Relaxed point defects in ZrTi2O6 (P1)

Each is one defect in a periodic cell, named by the atoms that it adds and removes. Nearby atoms may have rearranged, and its site needn't be the most stable one. Unless it was free, the lattice is the bulk crystal's, which may come from another functional.

One interstitial Se atom (O96SeTi32Zr16, charge +1, atomic moments summing to 0.8 μB), loosely relaxed in r2SCAN:
145
Lattice="9.4365 -5.5436 0.0237 9.449 5.5445 0.0254 0.274 0.0124 14.9991" pbc="T T T"
O 15.493 -1.664 0.74
O 5.795 -1.676 0.812
O 10.558 -1.738 0.809
O 10.538 3.863 0.825
O 10.797 -4.407 0.93
O 6.302 1.058 0.907
O 10.799 1.192 0.969
O 15.564 1.198 0.959
O 3.754 1.818 0.954
O 8.289 -3.139 1.539
O 12.976 2.379 1.595
O 8.211 2.509 1.649
O 8.499 -0.403 1.744
O 13.075 -0.259 1.658
O 3.707 -0.488 1.801
O 17.708 -0.399 1.781
Ti 4.734 -2.029 2.426
Ti 2.532 0.894 2.421
Ti 6.837 3.8 2.396
Se 13.286 -2.413 2.497
Ti 9.618 -2.015 2.486
Ti 7.231 0.706 2.55
Ti 11.901 0.817 2.511
Ti 16.672 1.163 2.526
Ti 9.763 3.512 2.511
O 1.205 -0.461 3.181
O 10.697 -0.489 3.242
O 5.964 -0.427 3.257
O 15.519 -0.303 3.28
O 6.102 -3.075 3.383
O 10.832 2.375 3.431
O 10.683 -3.215 3.467
O 6.297 2.362 3.463
O 8.407 3.813 4.008
O 8.189 -4.344 4.13
O 3.784 -1.77 4.133
O 8.489 -1.731 4.116
O 8.274 1.113 4.13
O 12.927 1.147 4.108
O 3.4 1.077 4.164
O 13.05 -1.721 4.269
Zr 4.85 -0.054 4.948
Zr 14.294 -0.071 4.94
Zr 9.583 5.504 4.915
Zr 9.627 -0.071 4.974
Ti 11.822 -2.902 5.127
Ti 7.226 -2.786 5.052
Ti 7.27 2.635 5.137
Ti 11.989 2.695 5.09
O 15.615 1.177 5.836
O 10.854 -4.416 5.914
O 5.994 -1.672 5.947
O 15.443 -1.707 5.939
O 10.965 1.146 5.862
O 6.216 1.151 5.861
O 10.707 3.837 5.905
O 10.7 -1.703 6
O 8.319 -3.202 6.642
O 17.95 -0.565 6.61
O 3.796 -0.539 6.63
O 8.522 -0.544 6.637
O 13.039 -3.218 6.667
O 13.295 -0.504 6.662
O 8.398 2.287 6.663
O 13.073 2.335 6.66
Ti 4.819 -2.038 7.513
Ti 14.253 -2.045 7.516
Zr 16.623 0.64 7.539
Ti 9.57 3.515 7.52
Ti 9.482 -2.045 7.567
Zr 2.486 0.635 7.583
Zr 7.211 0.624 7.596
Zr 11.932 0.629 7.599
O 6.048 -3.182 8.361
O 10.764 -3.178 8.37
O 0.999 -0.451 8.385
O 5.735 -0.453 8.423
O 10.44 -0.426 8.442
O 6.074 2.368 8.359
O 10.812 2.376 8.382
O 15.203 -0.456 8.452
O 8.322 -1.656 9.105
O 3.635 -1.647 9.077
O 13.059 -1.631 9.075
O 8.368 3.875 9.091
O 8.228 -4.424 9.225
O 3.539 1.139 9.25
O 8.244 1.134 9.281
O 12.977 1.129 9.291
Ti 7.104 -2.808 9.946
Ti 11.834 -2.747 9.917
Ti 7.129 2.775 9.94
Ti 4.771 -0.057 10.031
Ti 11.884 2.761 9.962
Ti 14.245 -0.063 10.066
Ti 9.525 -0.009 10.066
Ti 18.912 -0.044 10.057
O 10.566 -1.628 10.744
O 10.614 3.903 10.748
O 5.855 -1.673 10.766
O 15.264 -1.692 10.78
O 10.652 -4.396 10.854
O 5.961 1.118 10.905
O 15.436 1.106 10.907
O 10.684 1.173 10.956
O 12.73 -3.149 11.521
O 8.058 -3.194 11.56
O 3.688 -0.446 11.572
O 8.431 -0.42 11.621
O 17.875 -0.429 11.64
O 8.045 2.371 11.574
O 12.814 2.367 11.593
O 13.163 -0.417 11.654
Ti 2.424 0.711 12.327
Ti 7.168 0.72 12.387
Ti 16.638 0.723 12.446
Zr 9.597 3.334 12.45
Zr 9.537 -2.164 12.451
Zr 14.222 -2.228 12.509
Zr 4.818 -2.127 12.509
Ti 11.951 0.752 12.457
O 1.271 -0.47 13.221
O 10.78 -0.498 13.241
O 15.451 -0.495 13.23
O 6.004 -0.448 13.258
O 6.144 -3.315 13.488
O 10.838 -3.348 13.457
O 6.166 2.186 13.502
O 10.928 2.234 13.521
O 3.639 1.212 13.702
O 8.431 1.167 13.91
O 8.304 -4.373 13.969
O 13.086 1.206 14.005
O 3.776 -1.58 14.224
O 8.519 -1.63 14.18
O 13.254 -1.64 14.234
O 8.584 3.867 14.172
Ti 12.026 -2.939 14.87
Ti 7.424 2.546 14.853
Ti 7.278 -2.801 14.956
Zr 9.776 0.001 14.967
Zr 19.096 0.034 14.987
Zr 4.946 0.147 15.002
Zr 14.473 0.055 14.971
Ti 12.067 2.693 15.006

One interstitial Se atom (O96SeTi32Zr16, charge +3, atomic moments summing to 0.8 μB), loosely relaxed in r2SCAN:
145
Lattice="9.4365 -5.5436 0.0237 9.449 5.5445 0.0254 0.274 0.0124 14.9991" pbc="T T T"
Zr 4.629 0.149 0.067
O 5.787 -1.688 0.843
O 10.596 -1.742 0.822
O 15.463 -1.673 0.804
O 10.542 3.819 0.838
O 10.738 -4.478 0.926
O 6.25 1.081 0.922
O 10.833 1.147 1.006
O 15.584 1.179 0.998
O 3.586 1.819 1.14
O 8.295 -3.119 1.561
O 13.023 2.255 1.584
O 8.507 -0.392 1.728
O 8.213 2.487 1.66
O 3.641 -0.591 1.774
O 13.128 -0.449 1.812
O 17.738 -0.415 1.798
Ti 2.449 0.706 2.413
Ti 6.887 3.809 2.432
Ti 4.775 -2.103 2.451
Ti 9.627 -2.007 2.466
Ti 7.226 0.688 2.542
Ti 16.721 1.16 2.547
Ti 9.737 3.466 2.472
Se 13.44 -1.994 2.607
Ti 11.831 0.902 2.598
O 1.191 -0.509 3.211
O 5.952 -0.452 3.243
O 10.861 -3.14 3.321
O 10.71 -0.447 3.255
O 15.561 -0.295 3.343
O 6.118 -3.096 3.427
O 6.255 2.373 3.448
O 10.832 2.355 3.449
O 3.509 1.221 3.944
O 8.402 3.789 4.014
O 8.267 -4.321 4.133
O 3.779 -1.736 4.127
O 8.54 -1.725 4.112
O 8.248 1.105 4.12
O 12.968 1.196 4.11
O 13.09 -1.582 4.255
Zr 4.832 -0.004 4.905
Zr 9.627 -0.039 4.993
Zr 14.366 0.073 5.023
Zr 9.535 5.427 4.958
Ti 11.812 -2.914 5.117
Ti 7.295 -2.75 5.092
Ti 7.252 2.628 5.158
Ti 12.023 2.726 5.156
O 10.913 -4.433 5.805
O 15.443 -1.688 5.928
O 6.022 -1.639 5.94
O 6.209 1.158 5.861
O 10.999 1.152 5.872
O 15.704 1.232 5.894
O 10.714 3.834 5.938
O 10.724 -1.706 5.959
O 13.059 -3.224 6.592
O 17.934 -0.583 6.644
O 3.8 -0.534 6.588
O 8.533 -0.548 6.636
O 8.377 -3.199 6.659
O 13.31 -0.496 6.654
O 8.402 2.282 6.655
O 13.123 2.321 6.663
Ti 4.87 -2.008 7.504
Ti 14.271 -2.041 7.505
Ti 9.5 -2.023 7.602
Zr 2.493 0.631 7.569
Zr 7.22 0.625 7.6
Zr 11.952 0.625 7.624
Zr 16.667 0.652 7.614
Ti 9.562 3.495 7.582
O 10.793 -3.181 8.342
O 6.07 -3.164 8.376
O 0.999 -0.441 8.378
O 5.736 -0.445 8.419
O 10.448 -0.421 8.446
O 6.077 2.375 8.355
O 10.828 2.371 8.396
O 15.21 -0.455 8.455
O 3.645 -1.637 9.068
O 8.334 -1.649 9.111
O 13.062 -1.628 9.06
O 8.371 3.872 9.112
O 3.541 1.143 9.227
O 8.258 -4.404 9.269
O 8.255 1.134 9.278
O 12.985 1.134 9.318
Ti 11.849 -2.75 9.912
Ti 7.108 -2.791 9.97
Ti 4.766 -0.051 10.034
Ti 7.115 2.763 9.965
Ti 11.921 2.767 9.968
Ti 14.258 -0.074 10.077
Ti 18.939 -0.055 10.081
Ti 9.522 -0.005 10.085
O 10.572 -1.634 10.737
O 10.621 3.903 10.743
O 5.861 -1.656 10.777
O 15.261 -1.695 10.802
O 10.659 -4.395 10.877
O 5.973 1.112 10.893
O 15.443 1.106 10.91
O 10.672 1.184 10.989
O 12.733 -3.159 11.528
O 8.042 -3.189 11.595
O 3.694 -0.434 11.578
O 8.432 -0.428 11.632
O 8.048 2.355 11.584
O 12.809 2.378 11.628
O 13.167 -0.421 11.666
O 17.882 -0.437 11.657
Ti 2.427 0.712 12.346
Ti 7.156 0.704 12.397
Ti 16.65 0.722 12.443
Zr 9.62 3.295 12.437
Zr 9.561 -2.181 12.455
Zr 14.19 -2.214 12.54
Zr 4.832 -2.106 12.524
Ti 11.944 0.744 12.452
O 1.289 -0.515 13.213
O 10.792 -0.533 13.237
O 15.445 -0.488 13.269
O 5.981 -0.43 13.303
O 10.825 -3.395 13.479
O 6.114 -3.329 13.528
O 6.169 2.211 13.487
O 10.898 2.169 13.57
O 3.651 1.225 13.747
O 8.391 1.137 13.943
O 8.281 -4.384 13.983
O 13.067 1.166 14.033
O 3.766 -1.6 14.237
O 8.533 -1.648 14.192
O 8.576 3.832 14.167
O 13.265 -1.654 14.301
Ti 7.392 2.541 14.843
Ti 12.013 -2.984 14.912
Zr 9.788 0.005 14.94
Zr 19.083 -0.004 14.942
Ti 7.278 -2.802 14.963
Zr 14.502 0.07 14.954
Ti 12.094 2.658 15.006

One interstitial Se atom (O96SeTi32Zr16, charge +5, atomic moments summing to 0.9 μB), loosely relaxed in r2SCAN:
145
Lattice="9.4365 -5.5436 0.0237 9.449 5.5445 0.0254 0.274 0.0124 14.9991" pbc="T T T"
O 5.878 -1.696 0.819
O 15.348 -1.689 0.82
O 10.561 3.863 0.835
O 10.951 -4.418 0.932
O 10.927 1.166 0.942
O 10.67 -1.719 1.001
O 15.573 1.098 0.959
O 6.142 1.179 1.029
O 8.271 -3.334 1.476
O 8.349 2.278 1.555
O 13.053 2.452 1.555
O 13.002 -3.027 1.67
O 8.462 -0.486 1.727
O 17.873 -0.457 1.745
O 3.791 -0.353 1.689
O 13.088 -0.356 1.775
Ti 9.162 -2.115 2.444
Ti 9.484 3.522 2.428
Ti 14.668 -2.122 2.451
Ti 4.935 -2.006 2.494
Se 11.916 -1.636 2.488
Ti 2.507 0.663 2.478
Ti 16.635 0.745 2.503
Ti 7.243 0.762 2.547
Ti 11.955 1.294 2.529
O 6.005 -0.477 3.25
O 1.222 -0.413 3.225
O 10.849 -0.353 3.229
O 6.112 -3.183 3.346
O 10.832 -2.95 3.294
O 15.421 -0.532 3.257
O 6.185 2.293 3.436
O 10.829 2.49 3.402
O 8.244 -4.363 4.012
O 13.133 -1.739 3.966
O 3.806 -1.704 4.082
O 8.475 -1.72 4.106
O 8.278 1.126 4.091
O 3.441 1.171 4.073
O 12.97 1.218 4.122
O 8.502 3.798 4.099
Zr 4.877 0.005 4.937
Zr 9.65 -0.039 5.003
Zr 14.314 -0.019 4.961
Zr 9.555 5.475 4.957
Ti 7.186 -2.842 5.063
Ti 7.305 2.7 5.121
Ti 12.027 2.786 5.142
Ti 11.964 -2.937 5.247
O 6.264 1.162 5.838
O 10.979 1.204 5.836
O 15.675 1.163 5.821
O 10.927 -4.379 5.854
O 6.023 -1.676 5.914
O 10.746 -1.687 5.922
O 15.434 -1.705 5.903
O 10.749 3.89 5.959
O 8.363 -3.206 6.595
O 13.252 -0.556 6.582
O 3.824 -0.53 6.587
O 8.577 -0.523 6.628
O 8.399 2.319 6.639
O 13.113 -3.244 6.652
O 17.947 -0.556 6.65
O 13.118 2.344 6.654
Ti 4.845 -2.005 7.536
Ti 9.54 -2.044 7.554
Ti 14.332 -1.99 7.568
Zr 2.518 0.602 7.612
Zr 7.237 0.643 7.577
Zr 11.957 0.644 7.576
Zr 16.677 0.681 7.591
Ti 9.577 3.515 7.55
O 6.091 -3.154 8.352
O 10.823 -3.174 8.367
O 1.011 -0.442 8.393
O 5.751 -0.421 8.412
O 10.485 -0.439 8.424
O 15.196 -0.428 8.408
O 6.112 2.387 8.357
O 10.818 2.369 8.377
O 8.375 -1.655 9.083
O 3.634 -1.618 9.056
O 13.103 -1.643 9.088
O 8.394 3.888 9.112
O 8.265 -4.402 9.26
O 3.559 1.143 9.265
O 8.266 1.133 9.285
O 12.999 1.141 9.269
Ti 7.147 -2.778 9.947
Ti 7.178 2.762 9.95
Ti 11.889 2.767 9.948
Ti 11.882 -2.76 9.951
Ti 4.822 -0.032 10.045
Ti 9.553 -0.029 10.051
Ti 14.246 -0.032 10.08
Ti 18.949 -0.048 10.071
O 5.874 -1.646 10.732
O 15.322 -1.65 10.756
O 10.605 -1.647 10.766
O 10.624 3.901 10.753
O 10.713 -4.419 10.898
O 10.708 1.148 10.937
O 5.973 1.161 10.945
O 15.43 1.151 10.929
O 8.061 -3.168 11.587
O 12.78 -3.172 11.608
O 3.743 -0.43 11.612
O 8.478 -0.412 11.642
O 13.188 -0.42 11.646
O 8.065 2.379 11.609
O 12.793 2.365 11.583
O 17.908 -0.422 11.651
Ti 2.47 0.703 12.329
Ti 7.218 0.734 12.403
Ti 11.947 0.737 12.43
Ti 16.67 0.727 12.435
Zr 4.857 -2.202 12.455
Zr 14.345 -2.227 12.479
Zr 9.55 -2.143 12.48
Zr 9.606 3.371 12.463
O 6.104 -0.552 13.221
O 1.331 -0.489 13.239
O 15.491 -0.523 13.25
O 10.791 -0.503 13.303
O 6.133 -3.393 13.524
O 10.852 -3.365 13.52
O 10.876 2.198 13.539
O 6.157 2.121 13.576
O 8.337 -4.379 13.946
O 3.664 1.176 13.947
O 8.362 1.159 13.992
O 13.079 1.213 13.963
O 13.285 -1.663 14.223
O 3.846 -1.609 14.17
O 8.567 3.892 14.207
O 8.59 -1.661 14.261
Ti 12.106 -2.998 14.82
Ti 7.305 -2.879 14.925
Zr 5.127 0.057 14.905
Zr 14.458 0.07 14.892
Ti 12.061 2.76 14.94
Zr 9.738 -5.457 14.959
Zr 9.784 0.114 14.956
Ti 7.439 2.636 14.961

One interstitial Se atom (O96SeTi32Zr16, charge +6), relaxed in HSE06:
145
Lattice="9.4365 -5.5436 0.0237 9.449 5.5445 0.0254 0.274 0.0124 14.9991" pbc="T T T"
O 5.867 -1.726 0.83
O 15.315 -1.713 0.838
O 10.553 3.852 0.836
O 10.949 -4.41 0.929
O 15.573 1.08 0.948
O 10.914 1.179 0.945
O 6.15 1.15 0.989
O 10.78 -1.703 1.093
O 8.239 -3.295 1.522
O 8.321 2.301 1.556
O 13.045 2.436 1.569
O 12.923 -2.914 1.741
O 8.483 -0.459 1.713
O 3.767 -0.344 1.699
O 12.982 -0.421 1.795
O 17.867 -0.444 1.751
Ti 9.141 -2.062 2.436
Ti 9.451 3.506 2.415
Ti 14.678 -2.074 2.482
Ti 4.935 -2.027 2.516
Se 11.916 -1.641 2.486
Ti 2.487 0.643 2.487
Ti 7.224 0.76 2.538
Ti 16.639 0.752 2.501
Ti 11.931 1.319 2.536
O 5.989 -0.465 3.239
O 1.211 -0.404 3.226
O 10.892 -0.405 3.212
O 10.891 -2.875 3.253
O 15.381 -0.502 3.26
O 6.104 -3.172 3.35
O 6.187 2.308 3.403
O 10.808 2.481 3.394
O 13.042 -1.715 3.901
O 8.214 -4.396 4.028
O 3.802 -1.713 4.089
O 8.492 -1.743 4.095
O 8.264 1.097 4.076
O 3.43 1.167 4.069
O 12.958 1.218 4.114
O 8.491 3.778 4.095
Zr 4.855 -0.011 4.937
Zr 9.641 -0.051 5.011
Zr 14.303 0.008 4.986
Zr 9.53 5.436 4.957
Ti 7.18 -2.851 5.082
Ti 7.283 2.69 5.127
Ti 12.018 2.777 5.153
Ti 11.94 -2.971 5.268
O 10.908 -4.391 5.839
O 6.258 1.153 5.818
O 10.979 1.188 5.827
O 15.671 1.168 5.833
O 6.013 -1.692 5.899
O 10.724 -1.707 5.911
O 15.406 -1.718 5.868
O 10.734 3.869 5.951
O 8.349 -3.187 6.608
O 13.093 -3.23 6.648
O 3.827 -0.526 6.608
O 8.584 -0.51 6.633
O 13.248 -0.549 6.591
O 8.379 2.339 6.638
O 17.949 -0.551 6.671
O 13.108 2.354 6.653
Ti 4.846 -2.009 7.551
Ti 9.549 -2.044 7.564
Ti 14.333 -1.986 7.583
Zr 2.507 0.613 7.608
Zr 7.231 0.661 7.565
Zr 11.95 0.657 7.579
Zr 16.683 0.698 7.602
Ti 9.575 3.508 7.564
O 6.121 2.401 8.348
O 10.831 -3.167 8.369
O 6.103 -3.143 8.361
O 1.015 -0.449 8.392
O 5.757 -0.423 8.403
O 10.49 -0.442 8.422
O 15.195 -0.424 8.397
O 10.83 2.376 8.377
O 3.657 -1.653 9.074
O 8.394 -1.679 9.094
O 13.119 -1.675 9.095
O 8.41 3.869 9.123
O 8.273 -4.419 9.269
O 3.563 1.12 9.255
O 8.275 1.119 9.271
O 13.005 1.124 9.269
Ti 7.165 -2.774 9.954
Ti 11.891 -2.76 9.958
Ti 4.837 -0.031 10.028
Ti 9.567 -0.023 10.042
Ti 7.193 2.762 9.952
Ti 11.898 2.76 9.955
Ti 9.528 5.491 10.045
Ti 14.273 -0.015 10.076
O 5.89 -1.652 10.729
O 15.342 -1.65 10.75
O 10.614 -1.664 10.769
O 10.628 3.881 10.755
O 10.749 -4.458 10.884
O 6.002 1.138 10.91
O 10.737 1.116 10.921
O 15.454 1.134 10.923
O 8.081 -3.167 11.593
O 12.8 -3.183 11.606
O 3.761 -0.42 11.613
O 8.491 -0.393 11.648
O 13.206 -0.407 11.643
O 8.089 2.378 11.593
O 12.799 2.363 11.595
O 17.926 -0.405 11.663
Ti 2.489 0.701 12.313
Zr 4.867 -2.183 12.44
Ti 7.214 0.748 12.384
Ti 11.97 0.739 12.426
Ti 16.7 0.746 12.444
Zr 14.343 -2.187 12.46
Zr 9.547 -2.105 12.484
Zr 9.607 3.386 12.465
O 1.339 -0.471 13.237
O 6.095 -0.517 13.215
O 10.794 -0.484 13.308
O 15.482 -0.477 13.261
O 6.166 -3.342 13.501
O 10.877 -3.329 13.497
O 6.188 2.188 13.52
O 10.875 2.201 13.538
O 8.345 -4.389 13.973
O 3.682 1.158 13.985
O 8.351 1.169 13.988
O 13.075 1.186 13.981
O 13.294 -1.68 14.22
O 3.85 -1.641 14.173
O 8.563 3.886 14.211
O 8.61 -1.664 14.287
Ti 12.119 -3.034 14.779
Ti 7.307 -2.887 14.918
Zr 5.126 -0.009 14.934
Zr 14.449 0.041 14.896
Zr 9.779 0.156 14.929
Ti 7.414 2.636 14.927
Ti 12.052 2.746 14.935
Zr 9.755 -5.485 14.965

One interstitial Se atom (O96SeTi32Zr16, charge +5, atomic moments summing to 0.9 μB), loosely relaxed in HSE06:
145
Lattice="9.4365 -5.5436 0.0237 9.449 5.5445 0.0254 0.274 0.0124 14.9991" pbc="T T T"
O 5.863 -1.716 0.825
O 15.338 -1.712 0.833
O 10.548 3.851 0.834
O 10.945 -4.422 0.922
O 15.574 1.086 0.944
O 10.915 1.173 0.93
O 10.669 -1.726 1.008
O 6.157 1.149 1
O 8.242 -3.309 1.505
O 8.331 2.298 1.569
O 13.038 2.455 1.57
O 12.984 -3.006 1.686
O 8.456 -0.476 1.734
O 3.772 -0.35 1.697
O 13.064 -0.353 1.771
O 17.868 -0.446 1.751
Ti 9.155 -2.104 2.446
Ti 9.47 3.51 2.426
Ti 14.656 -2.107 2.463
Ti 4.927 -2.018 2.505
Se 11.905 -1.635 2.493
Ti 2.496 0.658 2.479
Ti 16.628 0.74 2.5
Ti 7.227 0.756 2.545
Ti 11.943 1.291 2.526
O 5.984 -0.462 3.245
O 1.213 -0.401 3.223
O 10.841 -0.35 3.233
O 6.1 -3.169 3.343
O 10.83 -2.935 3.291
O 15.399 -0.513 3.255
O 6.184 2.31 3.414
O 10.824 2.491 3.388
O 8.213 -4.389 4.02
O 13.107 -1.736 3.963
O 3.801 -1.711 4.095
O 8.469 -1.736 4.105
O 8.258 1.107 4.091
O 3.429 1.16 4.073
O 12.959 1.217 4.121
O 8.5 3.785 4.104
Zr 4.854 -0.009 4.94
Zr 9.64 -0.053 5.002
Zr 14.297 -0.024 4.966
Zr 9.542 5.457 4.954
Ti 7.17 -2.849 5.066
Ti 7.289 2.694 5.118
Ti 12.015 2.779 5.138
Ti 11.944 -2.951 5.251
O 10.915 -4.39 5.845
O 6.255 1.154 5.826
O 10.973 1.191 5.828
O 15.665 1.156 5.818
O 6.007 -1.693 5.9
O 10.728 -1.701 5.913
O 15.422 -1.715 5.89
O 10.737 3.873 5.945
O 8.346 -3.188 6.603
O 13.094 -3.219 6.65
O 3.832 -0.515 6.617
O 8.581 -0.511 6.643
O 13.26 -0.537 6.605
O 8.382 2.343 6.639
O 17.96 -0.539 6.671
O 13.101 2.364 6.655
Ti 4.842 -2.009 7.545
Ti 9.537 -2.045 7.558
Ti 14.336 -1.987 7.576
Zr 2.507 0.629 7.599
Zr 7.233 0.665 7.567
Zr 11.947 0.664 7.573
Zr 16.672 0.699 7.585
Ti 9.578 3.515 7.554
O 10.83 -3.162 8.37
O 6.099 -3.145 8.354
O 1.021 -0.444 8.392
O 5.761 -0.422 8.408
O 10.489 -0.437 8.422
O 15.202 -0.428 8.406
O 6.122 2.399 8.355
O 10.829 2.383 8.374
O 3.66 -1.653 9.076
O 8.393 -1.686 9.095
O 13.124 -1.673 9.101
O 8.413 3.862 9.123
O 8.271 -4.424 9.256
O 3.566 1.121 9.255
O 8.275 1.117 9.275
O 13.005 1.12 9.265
Ti 7.16 -2.782 9.953
Ti 11.896 -2.76 9.956
Ti 4.841 -0.028 10.036
Ti 9.571 -0.023 10.044
Ti 7.194 2.76 9.955
Ti 11.902 2.761 9.953
Ti 14.265 -0.025 10.076
Ti 18.966 -0.043 10.065
O 5.888 -1.659 10.734
O 10.615 -1.661 10.765
O 15.338 -1.662 10.759
O 10.633 3.884 10.751
O 10.743 -4.449 10.884
O 6.007 1.13 10.922
O 10.738 1.119 10.917
O 15.458 1.124 10.913
O 8.08 -3.17 11.587
O 12.803 -3.175 11.602
O 3.759 -0.413 11.614
O 8.491 -0.397 11.646
O 13.204 -0.406 11.647
O 8.088 2.376 11.604
O 12.812 2.364 11.584
O 17.924 -0.405 11.655
Ti 2.488 0.712 12.329
Ti 7.231 0.743 12.404
Ti 11.968 0.743 12.433
Ti 16.688 0.735 12.443
Zr 4.86 -2.172 12.45
Zr 14.344 -2.195 12.477
Zr 9.551 -2.114 12.477
Zr 9.609 3.398 12.46
O 1.331 -0.459 13.235
O 6.094 -0.515 13.225
O 10.785 -0.472 13.301
O 15.485 -0.488 13.259
O 6.162 -3.345 13.496
O 10.877 -3.325 13.492
O 6.189 2.17 13.542
O 10.902 2.235 13.509
O 8.337 -4.394 13.965
O 8.369 1.15 14.005
O 3.668 1.165 13.965
O 13.08 1.197 13.977
O 13.287 -1.675 14.221
O 3.845 -1.626 14.175
O 8.569 3.88 14.211
O 8.59 -1.673 14.264
Ti 12.103 -3.008 14.809
Ti 7.299 -2.884 14.922
Zr 5.114 0.027 14.929
Zr 14.442 0.046 14.915
Ti 7.435 2.629 14.949
Ti 12.05 2.753 14.935
Zr 9.745 -5.479 14.969
Zr 9.784 0.094 14.97

One interstitial Se atom (O96SeTi32Zr16, charge +4), relaxed in HSE06:
145
Lattice="9.4365 -5.5436 0.0237 9.449 5.5445 0.0254 0.274 0.0124 14.9991" pbc="T T T"
O 5.865 -1.705 0.814
O 15.363 -1.712 0.81
O 10.549 3.852 0.83
O 10.943 -4.439 0.943
O 10.455 -1.774 0.909
O 15.597 1.099 0.927
O 10.942 1.158 0.917
O 6.206 1.139 0.974
O 8.238 -3.346 1.466
O 13.056 2.488 1.545
O 13.114 -3.228 1.589
O 8.359 2.284 1.575
O 8.415 -0.482 1.749
O 3.779 -0.41 1.707
O 17.87 -0.459 1.757
O 13.227 -0.218 1.782
Ti 14.596 -2.156 2.364
Ti 9.133 -2.121 2.367
Ti 9.528 3.474 2.446
Ti 4.957 -2.009 2.491
Ti 2.549 0.655 2.465
Ti 16.612 0.692 2.505
Ti 7.219 0.78 2.55
Ti 12.074 1.238 2.46
Se 11.852 -1.647 2.646
O 5.978 -0.451 3.243
O 1.232 -0.401 3.224
O 6.113 -3.171 3.333
O 10.796 -2.925 3.34
O 15.404 -0.541 3.263
O 10.859 -0.346 3.277
O 6.171 2.328 3.377
O 10.865 2.47 3.361
O 8.213 -4.399 4.016
O 13.055 -1.752 4.007
O 3.805 -1.722 4.097
O 8.466 -1.736 4.1
O 8.252 1.117 4.099
O 3.422 1.156 4.094
O 12.969 1.21 4.128
O 8.517 3.773 4.107
Zr 4.851 -0.031 4.945
Zr 9.551 5.448 4.937
Ti 7.199 -2.836 5.047
Zr 9.6 -0.071 5.019
Zr 14.327 -0.029 4.96
Ti 7.28 2.697 5.101
Ti 11.995 2.759 5.088
Ti 11.93 -2.979 5.307
O 6.246 1.153 5.813
O 10.956 1.173 5.818
O 15.67 1.153 5.817
O 10.914 -4.414 5.88
O 6.007 -1.7 5.893
O 10.723 -1.709 5.934
O 15.416 -1.722 5.888
O 10.729 3.852 5.936
O 8.348 -3.184 6.605
O 3.83 -0.519 6.623
O 13.266 -0.54 6.606
O 8.363 2.349 6.632
O 13.088 2.362 6.648
O 13.087 -3.232 6.685
O 8.562 -0.515 6.663
O 17.962 -0.536 6.666
Ti 4.829 -2.028 7.537
Ti 9.568 3.513 7.547
Ti 9.533 -2.047 7.59
Ti 14.332 -1.973 7.59
Zr 2.516 0.602 7.639
Zr 7.209 0.675 7.571
Zr 11.943 0.666 7.554
Zr 16.676 0.706 7.579
O 10.828 -3.171 8.379
O 6.095 -3.145 8.354
O 1.013 -0.454 8.396
O 5.757 -0.427 8.413
O 10.488 -0.44 8.42
O 15.21 -0.43 8.408
O 6.115 2.401 8.359
O 10.821 2.379 8.366
O 3.648 -1.653 9.066
O 8.394 -1.693 9.112
O 13.124 -1.671 9.104
O 8.406 3.858 9.126
O 8.279 -4.422 9.248
O 3.569 1.123 9.276
O 8.275 1.114 9.268
O 13.006 1.113 9.253
Ti 11.892 2.76 9.95
Ti 7.147 -2.785 9.971
Ti 11.891 -2.757 9.97
Ti 4.848 -0.027 10.05
Ti 9.563 -0.017 10.046
Ti 7.187 2.763 9.969
Ti 14.257 -0.026 10.075
Ti 18.964 -0.03 10.069
O 5.878 -1.663 10.749
O 10.64 3.893 10.749
O 10.616 -1.653 10.765
O 15.324 -1.675 10.773
O 10.739 -4.429 10.892
O 6.027 1.117 10.912
O 10.747 1.125 10.902
O 15.477 1.11 10.884
O 8.087 -3.169 11.574
O 12.804 -3.152 11.599
O 3.754 -0.392 11.622
O 8.49 -0.393 11.64
O 17.923 -0.401 11.645
O 8.099 2.375 11.598
O 12.827 2.371 11.56
O 13.205 -0.391 11.653
Ti 2.481 0.742 12.363
Ti 7.24 0.741 12.424
Ti 16.672 0.733 12.445
Ti 11.961 0.761 12.436
Zr 14.326 -2.172 12.513
Zr 4.826 -2.137 12.473
Zr 9.562 -2.129 12.485
Zr 9.602 3.421 12.457
O 6.067 -0.471 13.247
O 1.32 -0.431 13.243
O 15.484 -0.473 13.251
O 10.779 -0.448 13.29
O 6.161 -3.325 13.465
O 10.896 -3.308 13.513
O 6.212 2.202 13.534
O 10.929 2.28 13.476
O 8.338 -4.385 13.941
O 3.661 1.21 13.944
O 8.398 1.154 13.997
O 13.09 1.236 13.958
O 8.543 -1.659 14.22
O 3.825 -1.582 14.188
O 8.581 3.895 14.213
O 13.266 -1.642 14.259
Ti 12.1 -2.97 14.9
Ti 7.281 -2.877 14.901
Zr 5.073 0.092 14.948
Zr 14.427 0.084 14.944
Ti 7.473 2.615 14.942
Ti 12.037 2.767 14.927
Zr 9.72 -5.459 14.99
Zr 9.79 0.039 15.005
